Relaxed structures: CuAu(101) on CaWO4(001) (scheelite structure)

The metal film is strained to fit the substrate, and the learned potential PET-MAD placed it. DFT then relaxed the substrate's upper half and the film's two nearest planes, with the rest of the film rigid.

The interface (44 Au, 20 Ca, 44 Cu, 80 O and 20 W atoms), relaxed in r2SCAN+rVV10:
208
Lattice="5.2165 0 0 0 26.0827 0 0 0 30.7073" pbc="T T F"
O 4.069 0.885 5.5
O 1.153 4.341 5.501
O 4.069 6.101 5.5
O 1.153 9.557 5.501
O 4.069 11.318 5.5
O 1.153 14.774 5.501
O 4.069 16.535 5.5
O 1.153 19.99 5.501
O 4.069 21.751 5.5
O 1.153 25.207 5.501
W 0.002 0.004 6.503
Ca 2.61 2.612 6.505
W 0.002 5.221 6.503
Ca 2.61 7.829 6.505
W 0.002 10.437 6.503
Ca 2.61 13.045 6.505
W 0.002 15.654 6.503
Ca 2.61 18.262 6.505
W 0.002 20.87 6.503
Ca 2.61 23.478 6.505
O 0.915 1.295 7.402
O 4.304 3.931 7.402
O 0.915 6.512 7.402
O 4.304 9.147 7.402
O 0.915 11.728 7.402
O 4.304 14.364 7.402
O 0.915 16.945 7.402
O 4.304 19.58 7.402
O 0.915 22.161 7.402
O 4.304 24.797 7.402
O 3.473 1.25 8.287
O 1.745 3.975 8.285
O 3.473 6.466 8.287
O 1.745 9.191 8.285
O 3.473 11.683 8.287
O 1.745 14.408 8.285
O 3.473 16.899 8.287
O 1.745 19.624 8.285
O 3.473 22.116 8.287
O 1.745 24.841 8.285
W 2.61 0.003 9.245
Ca 0.001 2.611 9.237
W 2.61 5.219 9.245
Ca 0.001 7.827 9.237
W 2.61 10.436 9.245
Ca 0.001 13.044 9.237
W 2.61 15.652 9.245
Ca 0.001 18.26 9.237
W 2.61 20.869 9.245
Ca 0.001 23.477 9.237
O 1.349 0.814 10.221
O 3.867 4.403 10.221
O 1.349 6.03 10.221
O 3.867 9.62 10.221
O 1.349 11.247 10.221
O 3.867 14.836 10.221
O 1.349 16.463 10.221
O 3.867 20.053 10.221
O 1.349 21.68 10.221
O 3.867 25.269 10.221
O 3.839 6.992 11.095
O 1.388 8.65 11.057
O 3.827 12.235 11.098
O 1.385 19.065 11.088
O 3.823 22.652 11.054
O 1.37 24.308 11.106
O 3.826 1.793 11.162
O 1.389 3.421 11.154
O 1.377 13.871 11.169
O 3.839 17.425 11.163
Ca 0.004 10.444 12.025
Ca 5.208 20.86 12.019
Ca 5.209 0.014 12.08
Ca 0.002 5.202 12.069
W 2.604 7.829 12.072
W 2.623 13.043 12.139
Ca 0 15.649 12.125
W 2.589 18.257 12.128
W 2.61 23.47 12.076
W 2.604 2.608 12.175
O 1.731 6.581 13.033
O 3.541 9.032 13.024
O 1.667 22.272 13.027
O 3.474 24.724 13.04
O 1.695 1.362 13.11
O 3.522 3.847 13.111
O 1.684 11.828 13.073
O 3.481 14.302 13.108
O 1.74 16.999 13.104
O 3.528 19.469 13.063
O 4.227 22.181 13.742
O 0.977 9.121 13.756
O 4.232 11.76 13.793
O 0.976 19.544 13.771
O 0.973 3.868 13.927
O 4.339 6.486 13.907
O 0.857 24.817 13.94
O 4.244 1.352 13.965
O 0.89 14.333 14.059
O 4.34 16.958 14.065
W 0.062 7.841 14.671
W 5.132 23.452 14.682
W 5.215 2.625 14.818
W 5.176 12.954 14.785
W 0.041 18.355 14.777
Ca 2.583 20.908 14.843
Ca 2.625 5.26 14.898
Ca 2.622 10.391 14.851
Ca 2.581 26.046 14.911
Ca 2.61 15.655 14.955
O 1.262 7.088 15.723
O 4.159 8.738 15.691
O 4.181 19.359 15.739
O 1.027 22.54 15.698
O 3.917 24.181 15.736
O 1.022 11.944 15.76
O 1.079 1.706 15.887
O 4.16 3.582 15.88
O 3.993 13.685 15.896
O 1.241 17.663 15.894
Cu 0.825 1.477 18.062
Cu 4.479 3.95 18.06
Cu 4.041 13.428 18.065
Cu 1.254 18.091 18.076
Cu 0.322 10.996 18.22
Cu 5.001 20.517 18.246
Au 3.404 1.518 18.312
Au 1.895 3.902 18.314
Au 0.5 6.267 18.328
Cu 3.109 6.266 18.31
Cu 1.695 8.668 18.298
Au 2.918 11.027 18.291
Au 0.039 15.754 18.284
Cu 2.652 15.757 18.3
Au 2.396 20.485 18.301
Cu 3.622 22.855 18.281
Cu 2.207 25.249 18.309
Au 4.81 25.243 18.318
Au 4.291 8.642 18.354
Au 1.456 13.405 18.354
Au 3.839 18.108 18.356
Au 1.02 22.875 18.358
Au 0.025 2.701 20.404
Au 1.421 0.346 20.536
Au 3.815 5.041 20.537
Au 4.749 12.201 20.464
Au 3.335 14.536 20.537
Au 1.902 16.934 20.535
Au 0.501 19.276 20.477
Cu 4.047 0.341 20.605
Cu 2.643 2.703 20.592
Cu 1.22 5.076 20.608
Au 2.367 7.436 20.564
Cu 4.987 7.443 20.587
Au 0.935 9.818 20.556
Cu 3.559 9.834 20.603
Cu 2.154 12.184 20.6
Cu 0.738 14.581 20.603
Cu 4.526 16.918 20.598
Cu 3.119 19.306 20.607
Cu 1.69 21.666 20.608
Au 4.284 21.652 20.554
Au 2.858 24.033 20.561
Cu 0.261 24.05 20.59
Cu 0.33 1.283 22.819
Au 2.938 1.283 22.819
Au 1.515 3.654 22.819
Cu 4.123 3.654 22.819
Au 0.092 6.025 22.819
Cu 2.701 6.025 22.819
Cu 1.278 8.396 22.819
Au 3.886 8.396 22.819
Au 2.464 10.768 22.819
Cu 5.072 10.768 22.819
Au 1.041 13.139 22.819
Cu 3.649 13.139 22.819
Cu 2.227 15.51 22.819
Au 4.835 15.51 22.819
Cu 0.804 17.881 22.819
Au 3.412 17.881 22.819
Au 1.989 20.252 22.819
Cu 4.598 20.252 22.819
Au 0.567 22.623 22.819
Cu 3.175 22.623 22.819
Cu 1.752 24.994 22.819
Au 4.361 24.994 22.819
Cu 1.822 2.216 25.035
Au 4.43 2.216 25.035
Cu 0.4 4.587 25.035
Au 3.008 4.587 25.035
Au 1.585 6.958 25.035
Cu 4.193 6.958 25.035
Au 0.162 9.329 25.035
Cu 2.771 9.329 25.035
Cu 1.348 11.7 25.035
Au 3.956 11.7 25.035
Au 2.534 14.072 25.035
Cu 5.142 14.072 25.035
Au 1.111 16.443 25.035
Cu 3.719 16.443 25.035
Cu 2.296 18.814 25.035
Au 4.905 18.814 25.035
Cu 0.874 21.185 25.035
Au 3.482 21.185 25.035
Au 2.059 23.556 25.035
Cu 4.668 23.556 25.035
Au 0.637 25.927 25.035
Cu 3.245 25.927 25.035

The strained film alone (44 Au and 44 Cu atoms), relaxed in r2SCAN+rVV10:
88
Lattice="5.2165 0 0 0 26.0827 0 0 0 30.7073" pbc="T T F"
Au 4.802 25.255 18.249
Au 3.373 1.542 18.255
Cu 0.769 1.555 18.305
Au 1.959 3.914 18.266
Cu 4.58 3.915 18.302
Au 0.543 6.287 18.255
Cu 3.161 6.293 18.29
Cu 1.734 8.667 18.29
Au 4.333 8.657 18.252
Cu 0.307 11.036 18.294
Au 2.907 11.028 18.251
Au 1.481 13.398 18.259
Cu 4.1 13.406 18.309
Au 0.065 15.771 18.254
Cu 2.683 15.777 18.292
Au 3.857 18.143 18.257
Cu 1.256 18.151 18.307
Au 2.437 20.515 18.258
Cu 5.055 20.522 18.293
Au 1.013 22.885 18.251
Cu 3.63 22.893 18.291
Cu 2.203 25.263 18.291
Cu 3.956 0.277 20.544
Cu 2.541 2.647 20.55
Cu 4.904 7.391 20.544
Cu 3.478 9.762 20.544
Cu 2.059 12.13 20.544
Cu 0.636 14.506 20.546
Cu 4.43 16.874 20.545
Cu 3.008 19.247 20.547
Cu 1.582 21.619 20.545
Cu 0.159 23.988 20.541
Au 1.342 0.271 20.568
Au 5.145 2.647 20.574
Cu 1.113 5.025 20.551
Au 3.717 5.015 20.566
Au 2.292 7.386 20.567
Au 0.865 9.754 20.569
Au 4.664 12.128 20.573
Au 3.239 14.498 20.568
Au 1.818 16.871 20.565
Au 0.395 19.242 20.573
Au 4.186 21.613 20.569
Au 2.762 23.984 20.569
Cu 0.33 1.283 22.819
Au 2.938 1.283 22.819
Au 1.515 3.654 22.819
Cu 4.123 3.654 22.819
Au 0.092 6.025 22.819
Cu 2.701 6.025 22.819
Cu 1.278 8.396 22.819
Au 3.886 8.396 22.819
Au 2.464 10.768 22.819
Cu 5.072 10.768 22.819
Au 1.041 13.139 22.819
Cu 3.649 13.139 22.819
Cu 2.227 15.51 22.819
Au 4.835 15.51 22.819
Cu 0.804 17.881 22.819
Au 3.412 17.881 22.819
Au 1.989 20.252 22.819
Cu 4.598 20.252 22.819
Au 0.567 22.623 22.819
Cu 3.175 22.623 22.819
Cu 1.752 24.994 22.819
Au 4.361 24.994 22.819
Cu 1.822 2.216 25.035
Au 4.43 2.216 25.035
Cu 0.4 4.587 25.035
Au 3.008 4.587 25.035
Au 1.585 6.958 25.035
Cu 4.193 6.958 25.035
Au 0.162 9.329 25.035
Cu 2.771 9.329 25.035
Cu 1.348 11.7 25.035
Au 3.956 11.7 25.035
Au 2.534 14.072 25.035
Cu 5.142 14.072 25.035
Au 1.111 16.443 25.035
Cu 3.719 16.443 25.035
Cu 2.296 18.814 25.035
Au 4.905 18.814 25.035
Cu 0.874 21.185 25.035
Au 3.482 21.185 25.035
Au 2.059 23.556 25.035
Cu 4.668 23.556 25.035
Au 0.637 25.927 25.035
Cu 3.245 25.927 25.035

The substrate's slab alone (20 Ca, 80 O and 20 W atoms), relaxed in r2SCAN+rVV10:
120
Lattice="5.2165 0 0 0 26.0827 0 0 0 30.7073" pbc="T T F"
O 4.069 0.885 5.5
O 1.153 4.341 5.501
O 4.069 6.101 5.5
O 1.153 9.557 5.501
O 4.069 11.318 5.5
O 1.153 14.774 5.501
O 4.069 16.535 5.5
O 1.153 19.99 5.501
O 4.069 21.751 5.5
O 1.153 25.207 5.501
W 0.002 0.004 6.503
Ca 2.61 2.612 6.505
W 0.002 5.221 6.503
Ca 2.61 7.829 6.505
W 0.002 10.437 6.503
Ca 2.61 13.045 6.505
W 0.002 15.654 6.503
Ca 2.61 18.262 6.505
W 0.002 20.87 6.503
Ca 2.61 23.478 6.505
O 0.915 1.295 7.402
O 4.304 3.931 7.402
O 0.915 6.512 7.402
O 4.304 9.147 7.402
O 0.915 11.728 7.402
O 4.304 14.364 7.402
O 0.915 16.945 7.402
O 4.304 19.58 7.402
O 0.915 22.161 7.402
O 4.304 24.797 7.402
O 3.473 1.25 8.287
O 1.745 3.975 8.285
O 3.473 6.466 8.287
O 1.745 9.191 8.285
O 3.473 11.683 8.287
O 1.745 14.408 8.285
O 3.473 16.899 8.287
O 1.745 19.624 8.285
O 3.473 22.116 8.287
O 1.745 24.841 8.285
W 2.61 0.003 9.245
Ca 0.001 2.611 9.237
W 2.61 5.219 9.245
Ca 0.001 7.827 9.237
W 2.61 10.436 9.245
Ca 0.001 13.044 9.237
W 2.61 15.652 9.245
Ca 0.001 18.26 9.237
W 2.61 20.869 9.245
Ca 0.001 23.477 9.237
O 1.349 0.814 10.221
O 3.867 4.403 10.221
O 1.349 6.03 10.221
O 3.867 9.62 10.221
O 1.349 11.247 10.221
O 3.867 14.836 10.221
O 1.349 16.463 10.221
O 3.867 20.053 10.221
O 1.349 21.68 10.221
O 3.867 25.269 10.221
O 3.843 1.789 11.101
O 1.375 3.428 11.101
O 3.843 7.005 11.101
O 1.375 8.645 11.101
O 3.843 12.222 11.101
O 1.375 13.861 11.101
O 3.843 17.438 11.101
O 1.375 19.078 11.101
O 3.843 22.655 11.101
O 1.375 24.294 11.101
Ca 0.001 0.001 12.074
W 2.609 2.609 12.097
Ca 0.001 5.217 12.074
W 2.609 7.825 12.097
Ca 0.001 10.434 12.074
W 2.609 13.042 12.097
Ca 0.001 15.65 12.074
W 2.609 18.258 12.097
Ca 0.001 20.867 12.074
W 2.609 23.475 12.097
O 1.727 1.36 13.041
O 3.492 3.858 13.04
O 1.727 6.576 13.041
O 3.492 9.075 13.04
O 1.727 11.793 13.041
O 3.492 14.291 13.04
O 1.727 17.009 13.041
O 3.492 19.508 13.04
O 1.727 22.226 13.041
O 3.492 24.725 13.04
O 4.29 1.326 13.908
O 0.93 3.892 13.908
O 4.29 6.543 13.908
O 0.93 9.108 13.908
O 4.29 11.759 13.908
O 0.93 14.325 13.908
O 4.29 16.976 13.908
O 0.93 19.541 13.908
O 4.29 22.192 13.908
O 0.93 24.758 13.908
Ca 2.611 0 14.812
W 0.003 2.608 14.805
Ca 2.611 5.217 14.812
W 0.003 7.825 14.805
Ca 2.611 10.433 14.812
W 0.003 13.041 14.805
Ca 2.611 15.65 14.812
W 0.003 18.258 14.805
Ca 2.611 20.866 14.812
W 0.003 23.474 14.805
O 1.144 1.72 15.811
O 4.08 3.496 15.812
O 1.143 6.937 15.811
O 4.08 8.713 15.812
O 1.144 12.154 15.811
O 4.08 13.929 15.812
O 1.144 17.37 15.811
O 4.08 19.146 15.812
O 1.143 22.587 15.811
O 4.08 24.362 15.812

The strained film alone (44 Au and 44 Cu atoms), relaxed in r2SCAN+rVV10:
88
Lattice="5.2165 0 0 0 26.0827 0 0 0 30.7073" pbc="T T F"
Au 3.029 1.591 17.931
Au 1.606 3.963 17.931
Au 0.183 6.334 17.931
Au 3.977 8.705 17.931
Au 2.554 11.076 17.931
Au 1.132 13.447 17.931
Au 4.926 15.818 17.931
Au 3.503 18.189 17.931
Au 2.08 20.561 17.931
Au 0.657 22.932 17.931
Au 4.451 25.303 17.931
Cu 0.434 1.602 18.019
Cu 4.228 3.974 18.019
Cu 2.805 6.345 18.019
Cu 1.383 8.716 18.019
Cu 5.176 11.087 18.019
Cu 3.754 13.458 18.019
Cu 2.331 15.829 18.019
Cu 0.908 18.201 18.019
Cu 4.702 20.572 18.019
Cu 3.28 22.943 18.019
Cu 1.857 25.314 18.019
Cu 3.46 0.234 20.216
Cu 2.037 2.606 20.216
Cu 0.614 4.977 20.216
Cu 4.408 7.348 20.216
Cu 2.986 9.719 20.216
Cu 1.563 12.09 20.216
Cu 0.14 14.461 20.216
Cu 3.934 16.833 20.216
Cu 2.511 19.204 20.216
Cu 1.089 21.575 20.216
Cu 4.883 23.946 20.216
Au 0.853 0.234 20.283
Au 4.647 2.606 20.283
Au 3.224 4.977 20.283
Au 1.801 7.348 20.283
Au 0.379 9.719 20.283
Au 4.173 12.09 20.283
Au 2.75 14.461 20.283
Au 1.327 16.833 20.283
Au 5.121 19.204 20.283
Au 3.698 21.575 20.283
Au 2.276 23.946 20.283
Au 2.548 1.304 22.52
Cu 5.157 1.304 22.52
Au 1.126 3.675 22.52
Cu 3.734 3.675 22.52
Cu 2.311 6.046 22.52
Au 4.92 6.046 22.52
Cu 0.889 8.417 22.52
Au 3.497 8.417 22.52
Au 2.074 10.788 22.52
Cu 4.682 10.788 22.52
Au 0.651 13.159 22.52
Cu 3.26 13.159 22.52
Cu 1.837 15.53 22.52
Au 4.445 15.53 22.52
Cu 0.414 17.902 22.52
Au 3.023 17.902 22.52
Au 1.6 20.273 22.52
Cu 4.208 20.273 22.52
Au 0.177 22.644 22.52
Cu 2.786 22.644 22.52
Cu 1.363 25.015 22.52
Au 3.971 25.015 22.52
Cu 1.433 2.236 24.736
Au 4.041 2.236 24.736
Cu 0.01 4.607 24.736
Au 2.618 4.608 24.736
Au 1.196 6.979 24.736
Cu 3.804 6.979 24.736
Cu 2.381 9.35 24.736
Au 4.989 9.35 24.736
Cu 0.959 11.721 24.736
Au 3.567 11.721 24.736
Au 2.144 14.092 24.736
Cu 4.752 14.092 24.736
Au 0.721 16.463 24.736
Cu 3.33 16.463 24.736
Cu 1.907 18.835 24.736
Au 4.515 18.835 24.736
Cu 0.484 21.206 24.736
Au 3.093 21.206 24.736
Au 1.67 23.577 24.736
Cu 4.278 23.577 24.736
Au 0.247 25.948 24.736
Cu 2.855 25.948 24.736
